Relaxed structures: P4/mmm NbRu(101) on Pnma Cr3C(010)

5 cells of NbRu(101) on 3 of Cr3C(010), with [10-1] along [001]; the film is strained by +2.4% and −1.9% in the plane and −0.1% along its normal. The learned potential PET-MAD placed the film on the substrate, for up to three pairs of terminations. DFT then relaxed up to 6 Å on each side of the interface, with the rest of the substrate held and the rest of the film rigid, and the same atoms of each slab alone.

The interface (24 C, 72 Cr, 30 Nb and 30 Ru atoms), relaxed in r2SCAN+rVV10:
156
Lattice="4.4699 0 0 0 15.561 0 0 0 38.4" pbc="T T F"
Cr 2.881 2.507 6.746
Cr 3.821 5.1 6.742
Cr 2.881 7.694 6.746
Cr 3.821 10.287 6.742
Cr 2.881 12.881 6.746
Cr 3.821 15.474 6.742
C 2.045 0.692 6.771
C 0.187 3.287 6.77
C 2.045 5.879 6.771
C 0.187 8.474 6.77
C 2.045 11.066 6.771
C 0.187 13.661 6.77
Cr 0.685 1.655 7.76
Cr 1.547 4.248 7.759
Cr 0.685 6.842 7.76
Cr 1.547 9.435 7.759
Cr 0.685 12.029 7.76
Cr 1.547 14.622 7.759
Cr 2.948 0.909 8.638
Cr 3.759 3.505 8.641
Cr 2.948 6.096 8.638
Cr 3.759 8.692 8.641
Cr 2.948 11.283 8.638
Cr 3.759 13.879 8.641
Cr 0.708 0.158 9.838
Cr 1.528 2.753 9.837
Cr 0.708 5.345 9.838
Cr 1.528 7.94 9.837
Cr 0.708 10.532 9.838
Cr 1.528 13.127 9.837
C 4.179 1.926 9.875
C 2.529 4.521 9.877
C 4.179 7.113 9.875
C 2.529 9.708 9.877
C 4.179 12.3 9.875
C 2.529 14.895 9.877
Cr 2.949 0.904 11.144
Cr 3.756 3.497 11.144
Cr 2.949 6.091 11.144
Cr 3.756 8.684 11.144
Cr 2.949 11.278 11.144
Cr 3.756 13.871 11.144
Cr 0.714 1.69 11.87
Cr 1.521 4.283 11.87
Cr 0.714 6.877 11.87
Cr 1.521 9.47 11.87
Cr 0.714 12.064 11.87
Cr 1.521 14.657 11.87
C 1.917 0.654 13.147
Cr 2.924 2.464 13.147
C 0.318 3.247 13.147
Cr 3.781 5.058 13.147
C 1.917 5.841 13.147
Cr 2.924 7.651 13.147
C 0.318 8.434 13.147
Cr 3.781 10.245 13.147
C 1.917 11.028 13.147
Cr 2.924 12.838 13.147
C 0.318 13.621 13.147
Cr 3.781 15.432 13.147
Cr 0.706 1.68 14.403
Cr 1.522 4.283 14.388
Cr 0.703 6.874 14.39
Cr 1.538 9.458 14.417
Cr 0.705 12.054 14.431
Cr 1.527 14.646 14.421
Cr 3.764 3.514 15.124
Cr 2.948 6.114 15.12
Cr 2.921 0.917 15.168
Cr 3.759 8.716 15.188
Cr 2.953 11.304 15.231
Cr 3.751 13.886 15.231
C 2.517 4.508 16.326
Cr 0.66 0.162 16.395
C 4.125 1.97 16.354
Cr 1.531 2.734 16.369
Cr 0.727 5.329 16.424
C 4.195 7.096 16.372
Cr 1.505 7.948 16.449
Cr 1.567 13.158 16.449
C 2.534 9.726 16.47
Cr 0.692 10.542 16.459
C 4.143 12.344 16.535
C 2.569 14.986 16.498
Cr 3.886 3.604 17.617
Cr 2.957 6.052 17.557
Cr 3.653 8.597 17.693
Cr 2.812 1.124 17.806
Cr 2.999 11.236 17.825
Cr 3.794 13.934 17.808
Cr 0.426 1.492 18.308
Cr 0.875 6.813 18.348
Cr 1.773 4.033 18.379
Cr 1.222 9.506 18.38
Cr 0.944 12.227 18.404
Cr 1.698 14.74 18.472
Nb 3.342 6.103 20.066
Nb 3.53 2.958 20.182
Nb 3.472 9.273 20.197
Nb 3.352 12.384 20.233
Nb 3.544 15.453 20.239
Ru 1.394 1.367 20.502
Ru 1.208 7.749 20.544
Ru 1.224 10.817 20.523
Ru 1.154 4.622 20.554
Ru 1.122 13.839 20.585
Ru 3.522 1.468 22.605
Nb 1.249 3.024 22.605
Ru 3.425 4.599 22.601
Nb 1.19 6.143 22.628
Ru 3.435 7.7 22.596
Ru 3.434 10.796 22.606
Ru 3.407 13.897 22.638
Nb 1.207 9.244 22.656
Nb 1.178 12.347 22.697
Nb 1.244 15.47 22.657
Ru 1.273 1.475 24.731
Ru 1.249 4.576 24.722
Ru 1.239 7.679 24.724
Ru 1.237 10.784 24.733
Ru 1.242 13.913 24.749
Nb 3.518 3.031 24.967
Nb 3.492 6.125 24.975
Nb 3.494 9.23 24.994
Nb 3.482 12.351 25.012
Nb 3.512 15.475 24.993
Ru 4.053 1.458 27.146
Nb 1.818 3.014 27.146
Ru 4.053 4.57 27.146
Nb 1.818 6.126 27.146
Ru 4.053 7.682 27.146
Nb 1.818 9.238 27.146
Ru 4.053 10.794 27.146
Nb 1.818 12.35 27.146
Ru 4.053 13.906 27.146
Nb 1.818 15.462 27.146
Nb 4.092 3.015 29.389
Nb 4.092 6.127 29.389
Nb 4.092 9.239 29.389
Nb 4.092 12.352 29.389
Nb 4.092 15.464 29.389
Ru 1.864 1.459 29.452
Ru 1.864 4.572 29.452
Ru 1.864 7.684 29.452
Ru 1.864 10.796 29.452
Ru 1.864 13.908 29.452
Ru 4.103 1.459 31.462
Ru 4.103 4.571 31.462
Ru 4.103 7.683 31.462
Ru 4.103 10.795 31.462
Ru 4.103 13.908 31.462
Nb 1.857 3.015 31.685
Nb 1.857 6.127 31.685
Nb 1.857 9.239 31.685
Nb 1.857 12.352 31.685
Nb 1.857 15.464 31.685

The strained slab of P4/mmm NbRu(101) alone (30 Nb and 30 Ru atoms), relaxed in r2SCAN+rVV10:
60
Lattice="4.4699 0 0 0 15.561 0 0 0 25.6" pbc="T T F"
Nb 3.134 3.009 7.077
Nb 3.134 6.121 7.077
Nb 3.134 9.233 7.077
Nb 3.134 12.345 7.077
Nb 3.134 15.457 7.077
Ru 0.909 1.452 7.355
Ru 0.909 4.565 7.355
Ru 0.909 7.677 7.355
Ru 0.909 10.789 7.355
Ru 0.909 13.901 7.355
Ru 3.115 1.452 9.355
Nb 0.883 3.008 9.396
Ru 3.115 4.564 9.355
Nb 0.883 6.121 9.396
Ru 3.115 7.677 9.355
Nb 0.883 9.233 9.396
Ru 3.115 10.789 9.355
Nb 0.883 12.345 9.396
Ru 3.115 13.901 9.355
Nb 0.883 15.457 9.396
Ru 0.897 1.452 11.504
Ru 0.897 4.564 11.504
Ru 0.897 7.677 11.504
Ru 0.897 10.789 11.504
Ru 0.897 13.901 11.504
Nb 3.148 3.009 11.767
Nb 3.148 6.121 11.767
Nb 3.148 9.233 11.767
Nb 3.148 12.345 11.767
Nb 3.148 15.457 11.767
Ru 3.696 1.452 13.918
Nb 1.461 3.009 13.918
Ru 3.696 4.565 13.918
Nb 1.461 6.121 13.918
Ru 3.696 7.677 13.918
Nb 1.461 9.233 13.918
Ru 3.696 10.789 13.918
Nb 1.461 12.345 13.918
Ru 3.696 13.901 13.918
Nb 1.461 15.457 13.918
Ru 1.508 1.454 16.224
Nb 3.736 3.01 16.161
Ru 1.508 4.566 16.224
Nb 3.736 6.122 16.161
Ru 1.508 7.679 16.224
Nb 3.736 9.234 16.161
Ru 1.508 10.791 16.224
Nb 3.736 12.346 16.161
Ru 1.508 13.903 16.224
Nb 3.736 15.459 16.161
Ru 3.747 1.454 18.233
Ru 3.747 4.566 18.233
Ru 3.747 7.678 18.233
Ru 3.747 10.79 18.233
Ru 3.747 13.903 18.233
Nb 1.5 3.01 18.457
Nb 1.5 6.122 18.457
Nb 1.5 9.234 18.457
Nb 1.5 12.347 18.457
Nb 1.5 15.459 18.457

The interface (24 C, 72 Cr, 30 Nb and 30 Ru atoms), relaxed in r2SCAN+rVV10:
156
Lattice="4.4699 0 0 0 15.561 0 0 0 38.4" pbc="T T F"
Cr 0.607 1.56 6.607
Cr 1.627 4.159 6.605
Cr 0.607 6.747 6.607
Cr 1.627 9.346 6.605
Cr 0.607 11.933 6.607
Cr 1.627 14.533 6.605
Cr 2.929 2.429 7.51
Cr 3.774 5.018 7.51
Cr 2.929 7.616 7.51
Cr 3.774 10.205 7.51
Cr 2.929 12.803 7.51
Cr 3.774 15.392 7.51
C 2.006 0.665 7.62
C 0.232 3.258 7.618
C 2.006 5.852 7.62
C 0.232 8.445 7.618
C 2.006 11.039 7.62
C 0.232 13.632 7.618
Cr 0.675 1.634 8.822
Cr 1.555 4.229 8.826
Cr 0.675 6.821 8.822
Cr 1.555 9.416 8.826
Cr 0.675 12.007 8.822
Cr 1.555 14.603 8.826
Cr 2.907 0.919 9.592
Cr 3.799 3.512 9.591
Cr 2.907 6.106 9.592
Cr 3.799 8.699 9.591
Cr 2.907 11.293 9.592
Cr 3.799 13.886 9.591
Cr 0.688 0.158 10.875
C 4.151 1.942 10.851
Cr 1.546 2.751 10.877
C 2.557 4.535 10.853
Cr 0.688 5.345 10.875
C 4.151 7.129 10.851
Cr 1.546 7.938 10.877
C 2.557 9.722 10.853
Cr 0.688 10.532 10.875
C 4.151 12.316 10.851
Cr 1.546 13.125 10.877
C 2.557 14.909 10.853
Cr 2.949 0.904 12.141
Cr 3.756 3.497 12.141
Cr 2.949 6.091 12.141
Cr 3.756 8.684 12.141
Cr 2.949 11.278 12.141
Cr 3.756 13.871 12.141
Cr 0.714 1.69 12.867
Cr 1.521 4.283 12.867
Cr 0.714 6.877 12.867
Cr 1.521 9.47 12.867
Cr 0.714 12.064 12.867
Cr 1.521 14.657 12.867
Cr 2.926 2.462 14.147
Cr 3.784 5.047 14.142
C 1.905 5.831 14.147
Cr 2.919 7.638 14.124
C 0.323 8.428 14.129
Cr 3.796 10.25 14.124
C 1.916 11.025 14.129
Cr 2.909 12.844 14.128
C 0.317 13.623 14.135
Cr 3.782 15.436 14.143
C 1.905 0.655 14.153
C 0.334 3.244 14.157
Cr 0.712 6.874 15.432
Cr 1.524 9.466 15.411
Cr 0.715 12.059 15.414
Cr 1.499 14.655 15.449
Cr 0.722 1.691 15.469
Cr 1.531 4.278 15.46
Cr 2.945 0.913 16.138
Cr 3.76 3.509 16.144
Cr 2.947 6.106 16.126
Cr 3.763 8.702 16.084
Cr 2.924 11.296 16.098
Cr 3.756 13.873 16.111
C 4.209 7.128 17.326
C 2.53 9.73 17.308
C 4.181 12.278 17.295
C 2.53 14.878 17.31
C 4.173 1.912 17.378
C 2.519 4.512 17.392
Cr 1.518 2.756 17.548
Cr 0.739 5.395 17.526
Cr 1.501 8.008 17.524
Cr 0.729 10.545 17.47
Cr 1.482 13.137 17.538
Cr 0.724 0.148 17.566
Cr 3.003 6.095 18.546
Cr 3.736 8.709 18.524
Cr 2.947 0.787 18.635
Cr 3.761 3.456 18.619
Cr 2.99 11.28 18.603
Cr 3.669 13.752 18.599
Nb 1.047 1.317 20.224
Nb 1.151 4.36 20.175
Nb 1.152 7.389 20.205
Nb 1.003 10.511 20.222
Nb 1.238 13.716 20.261
Ru 3.391 12.177 20.743
Ru 3.413 15.232 20.727
Ru 3.306 2.721 20.767
Ru 3.383 5.832 20.781
Ru 3.299 9.069 20.757
Nb 3.346 1.215 22.823
Ru 1.091 2.771 22.787
Nb 3.359 4.323 22.813
Ru 1.133 5.886 22.786
Nb 3.353 7.448 22.79
Ru 1.083 9.011 22.775
Nb 3.344 10.574 22.81
Ru 1.136 12.124 22.788
Nb 3.386 13.681 22.816
Ru 1.132 15.231 22.783
Ru 3.365 2.78 24.925
Ru 3.377 5.896 24.924
Ru 3.366 9.006 24.914
Ru 3.372 12.12 24.916
Ru 3.375 15.228 24.915
Nb 1.161 1.225 25.131
Nb 1.168 4.337 25.12
Nb 1.166 7.453 25.113
Nb 1.159 10.56 25.126
Nb 1.174 13.672 25.131
Nb 3.9 1.225 27.311
Ru 1.665 2.781 27.311
Nb 3.9 4.337 27.311
Ru 1.665 5.893 27.311
Nb 3.9 7.449 27.311
Ru 1.665 9.005 27.311
Nb 3.9 10.561 27.311
Ru 1.665 12.117 27.311
Nb 3.9 13.673 27.311
Ru 1.665 15.229 27.311
Nb 1.704 1.226 29.554
Ru 3.946 2.783 29.617
Nb 1.704 4.338 29.554
Ru 3.946 5.895 29.617
Nb 1.704 7.45 29.554
Ru 3.946 9.007 29.617
Nb 1.704 10.563 29.554
Ru 3.946 12.119 29.617
Nb 1.704 13.675 29.554
Ru 3.946 15.231 29.617
Ru 1.716 2.782 31.626
Ru 1.716 5.894 31.626
Ru 1.716 9.007 31.626
Ru 1.716 12.119 31.626
Ru 1.716 15.231 31.626
Nb 3.939 1.226 31.85
Nb 3.939 4.338 31.85
Nb 3.939 7.45 31.85
Nb 3.939 10.563 31.85
Nb 3.939 13.675 31.85

The interface (24 C, 72 Cr, 30 Nb and 30 Ru atoms), relaxed in r2SCAN+rVV10:
156
Lattice="4.4699 0 0 0 15.561 0 0 0 38.4" pbc="T T F"
Cr 3.223 0.698 6.717
Cr 3.509 3.298 6.725
Cr 3.223 5.885 6.717
Cr 3.509 8.485 6.725
Cr 3.223 11.072 6.717
Cr 3.509 13.672 6.725
Cr 0.787 1.71 7.263
Cr 1.456 4.321 7.26
Cr 0.787 6.897 7.263
Cr 1.456 9.508 7.26
Cr 0.787 12.084 7.263
Cr 1.456 14.695 7.26
Cr 2.919 2.415 8.518
Cr 3.786 5.006 8.523
Cr 2.919 7.602 8.518
Cr 3.786 10.193 8.523
Cr 2.919 12.789 8.518
Cr 3.786 15.379 8.523
C 1.888 0.623 8.569
C 0.357 3.216 8.559
C 1.888 5.81 8.569
C 0.357 8.403 8.559
C 1.888 10.997 8.569
C 0.357 13.59 8.559
Cr 0.662 1.644 9.794
Cr 1.573 4.236 9.797
Cr 0.662 6.831 9.794
Cr 1.573 9.423 9.797
Cr 0.662 12.018 9.794
Cr 1.573 14.61 9.797
Cr 2.909 0.917 10.586
Cr 3.798 3.509 10.589
Cr 2.909 6.104 10.586
Cr 3.798 8.696 10.589
Cr 2.909 11.291 10.586
Cr 3.798 13.883 10.589
Cr 0.689 0.129 11.822
C 4.152 1.94 11.822
Cr 1.546 2.723 11.822
C 2.553 4.533 11.822
Cr 0.689 5.316 11.822
C 4.152 7.127 11.822
Cr 1.546 7.91 11.822
C 2.553 9.72 11.822
Cr 0.689 10.503 11.822
C 4.152 12.314 11.822
Cr 1.546 13.097 11.822
C 2.553 14.907 11.822
Cr 2.949 0.904 13.099
Cr 3.756 3.497 13.099
Cr 2.949 6.091 13.099
Cr 3.756 8.684 13.099
Cr 2.949 11.278 13.099
Cr 3.756 13.871 13.099
Cr 0.715 1.681 13.808
Cr 1.53 4.272 13.817
Cr 0.716 6.865 13.827
Cr 1.519 9.457 13.827
Cr 0.712 12.045 13.802
Cr 1.514 14.644 13.802
C 1.938 0.645 15.071
C 0.311 3.229 15.093
Cr 3.788 5.047 15.128
C 1.913 5.832 15.113
Cr 2.93 7.635 15.117
C 0.307 8.422 15.11
C 1.943 11.013 15.092
Cr 2.913 12.837 15.123
C 0.288 13.616 15.075
Cr 3.777 15.446 15.145
Cr 2.937 2.454 15.172
Cr 3.779 10.228 15.15
Cr 0.731 1.645 16.32
Cr 1.532 4.248 16.323
Cr 0.686 12.02 16.29
Cr 1.517 14.634 16.305
Cr 0.718 6.881 16.38
Cr 1.514 9.429 16.37
Cr 2.995 6.104 17.139
Cr 3.777 13.883 17.147
Cr 3.812 3.516 17.215
Cr 3.687 8.692 17.241
Cr 2.838 11.292 17.176
Cr 2.937 0.908 17.315
C 4.37 1.908 18.117
C 2.476 4.497 18.111
C 4.238 12.236 18.069
C 2.381 14.769 18.102
Cr 0.494 10.392 18.267
Cr 0.729 0.192 18.448
Cr 0.868 5.462 18.436
C 4.171 7.088 18.366
Cr 1.531 7.957 18.419
Cr 1.453 13.108 18.399
Cr 1.558 2.819 18.51
C 2.506 9.827 18.513
Nb 3.315 5.431 19.976
Nb 3.405 14.719 20.049
Nb 3.548 2.23 20.111
Nb 3.576 8.523 20.114
Nb 3.481 11.632 20.07
Ru 1.127 3.912 20.648
Ru 1.361 9.982 20.584
Ru 1.283 0.794 20.688
Ru 1.161 6.902 20.654
Ru 1.258 13.163 20.727
Ru 3.432 6.961 22.649
Ru 3.511 10.059 22.622
Nb 1.244 11.601 22.649
Ru 3.495 0.746 22.669
Nb 1.242 2.313 22.679
Ru 3.433 3.865 22.663
Nb 1.226 5.402 22.698
Nb 1.247 8.505 22.664
Ru 3.473 13.175 22.683
Nb 1.252 14.743 22.686
Ru 1.265 0.737 24.814
Ru 1.246 3.845 24.813
Ru 1.247 6.958 24.806
Ru 1.266 10.058 24.79
Ru 1.274 13.166 24.819
Nb 3.524 2.296 24.98
Nb 3.506 5.405 24.995
Nb 3.522 8.502 24.981
Nb 3.532 11.613 24.975
Nb 3.535 14.729 24.985
Ru 4.005 0.729 27.181
Nb 1.77 2.285 27.181
Ru 4.005 3.841 27.181
Nb 1.77 5.397 27.181
Ru 4.005 6.953 27.181
Nb 1.77 8.509 27.181
Ru 4.005 10.065 27.181
Nb 1.77 11.622 27.181
Ru 4.005 13.178 27.181
Nb 1.77 14.734 27.181
Nb 4.044 2.286 29.424
Nb 4.044 5.399 29.424
Nb 4.044 8.511 29.424
Nb 4.044 11.623 29.424
Nb 4.044 14.735 29.424
Ru 1.816 0.731 29.488
Ru 1.816 3.843 29.488
Ru 1.816 6.955 29.488
Ru 1.816 10.067 29.488
Ru 1.816 13.18 29.488
Ru 4.056 0.73 31.497
Ru 4.056 3.842 31.497
Ru 4.056 6.955 31.497
Ru 4.056 10.067 31.497
Ru 4.056 13.179 31.497
Nb 1.809 2.286 31.721
Nb 1.809 5.399 31.721
Nb 1.809 8.511 31.721
Nb 1.809 11.623 31.721
Nb 1.809 14.735 31.721
